Relaxed structures from a DFT study of a free-standing 0.8 nm thick (0001) film of MoP (P-6m2); 5 atomic layers, both faces Mo-terminated, with 5.5 H atoms/nm² adsorbed in an ordered layer on the top face

They can include metastable forms, forms that only their symmetry keeps from distorting, and reference structures, such as a clean host or a free molecule. Many lattices were held, and may come from another functional.

A film (1 H, 6 Mo and 4 P atoms), relaxed in PBEsol:
11
Lattice="4.8539 2.8024 0 -1.618 2.8024 0 0 0 21.4" pbc="T T F"
Mo 0.013 0.007 7.512
Mo 1.613 2.799 7.517
P 0.004 3.738 8.922
P 3.24 3.739 8.911
Mo 0.003 0.001 10.566
Mo 1.623 2.805 10.569
P -0.009 3.731 12.164
P 3.258 3.749 12.181
Mo 1.651 2.821 13.641
Mo 4.836 2.792 13.635
H 1.621 4.672 14.401

A film (1 H, 6 Mo and 4 P atoms), relaxed in PBEsol:
11
Lattice="4.8539 2.8024 0 -1.618 2.8024 0 0 0 21.4" pbc="T T F"
Mo 1.693 2.711 7.682
Mo 3.291 5.493 7.688
P 0.062 3.637 9.079
P 3.303 3.633 9.095
Mo -1.555 2.694 10.741
Mo 1.686 2.704 10.731
P 0.089 3.648 12.332
P 3.286 3.619 12.355
Mo -1.477 2.736 13.808
Mo 1.625 2.666 13.798
H 0.051 1.748 14.615

A film (1 H, 6 Mo and 4 P atoms), relaxed in PBEsol:
11
Lattice="4.8539 2.8024 0 -1.618 2.8024 0 0 0 21.4" pbc="T T F"
Mo 1.611 2.801 7.614
Mo 3.242 5.582 7.606
P 1.606 0.928 9.015
P 3.248 3.715 9.011
Mo 1.623 2.811 10.656
Mo 3.234 5.568 10.66
P 1.615 0.941 12.241
P 3.251 3.694 12.313
Mo -1.559 2.81 13.728
Mo 1.545 2.792 13.72
H 0.998 1.314 14.774

A film (1 H, 6 Mo and 4 P atoms), relaxed in PBEsol:
11
Lattice="4.8539 2.8024 0 -1.618 2.8024 0 0 0 21.4" pbc="T T F"
Mo -1.449 2.9 7.702
Mo 1.764 2.886 7.708
P 0.16 3.829 9.116
P 3.389 3.824 9.101
Mo -1.451 2.898 10.745
Mo 1.759 2.884 10.765
P 3.417 3.841 12.326
P 0.126 3.809 12.413
Mo -1.574 2.828 13.809
Mo 1.895 2.962 13.831
H 1.725 4.732 14.713

A film (1 H, 6 Mo and 4 P atoms), relaxed in r2SCAN:
11
Lattice="4.8539 2.8024 0 -1.618 2.8024 0 0 0 21.4" pbc="T T F"
Mo -1.463 2.891 7.684
Mo 1.767 2.888 7.685
P 0.151 3.823 9.094
P 3.388 3.824 9.092
Mo -1.471 2.887 10.773
Mo 1.776 2.893 10.77
P 0.141 3.818 12.36
P 3.399 3.83 12.422
Mo -1.441 2.904 13.875
Mo 1.74 2.872 13.876
H 1.776 4.762 14.597

A film (1 H, 6 Mo and 4 P atoms, net moment 1.3 μB), relaxed in r2SCAN:
11
Lattice="4.8539 2.8024 0 -1.618 2.8024 0 0 0 21.4" pbc="T T F"
Mo -1.464 2.891 7.684
Mo 1.767 2.888 7.684
P 0.151 3.823 9.095
P 3.388 3.824 9.093
Mo -1.473 2.886 10.772
Mo 1.776 2.893 10.77
P 0.141 3.818 12.358
P 3.398 3.83 12.42
Mo -1.441 2.904 13.876
Mo 1.741 2.873 13.878
H 1.776 4.762 14.598

A film (1 H, 6 Mo and 4 P atoms), relaxed in PBEsol:
11
Lattice="4.8539 2.8024 0 -1.618 2.8024 0 0 0 21.4" pbc="T T F"
Mo 0.015 0.009 7.536
Mo 1.61 2.797 7.55
P 3.248 3.743 8.934
P 1.611 0.93 8.957
Mo 1.653 2.822 10.579
Mo 4.822 2.783 10.598
P 1.627 0.939 12.116
P 3.228 3.732 12.291
Mo 0.115 0.066 13.654
Mo 1.518 2.745 13.652
H 1.64 0.947 14.612

A film (1 H, 6 Mo and 4 P atoms), relaxed in r2SCAN:
11
Lattice="4.8539 2.8024 0 -1.618 2.8024 0 0 0 21.4" pbc="T T F"
Mo 0.006 0.003 7.505
Mo 1.617 2.802 7.513
P 1.615 0.932 8.921
P 3.243 3.74 8.914
Mo 1.639 2.814 10.592
Mo 4.841 2.794 10.593
P 1.616 0.933 12.172
P 3.249 3.744 12.267
Mo 0.037 0.021 13.693
Mo 1.597 2.79 13.697
H 1.628 0.94 14.612

A film (1 H, 6 Mo and 4 P atoms, net moment 1.9 μB), relaxed in r2SCAN:
11
Lattice="4.8539 2.8024 0 -1.618 2.8024 0 0 0 21.4" pbc="T T F"
Mo 0.012 0.007 7.502
Mo 1.615 2.8 7.504
P 1.62 0.935 8.923
P 3.244 3.741 8.909
Mo 1.644 2.817 10.583
Mo 4.831 2.789 10.588
P 1.617 0.933 12.155
P 3.242 3.74 12.282
Mo 0.067 0.038 13.69
Mo 1.567 2.773 13.693
H 1.628 0.94 14.65
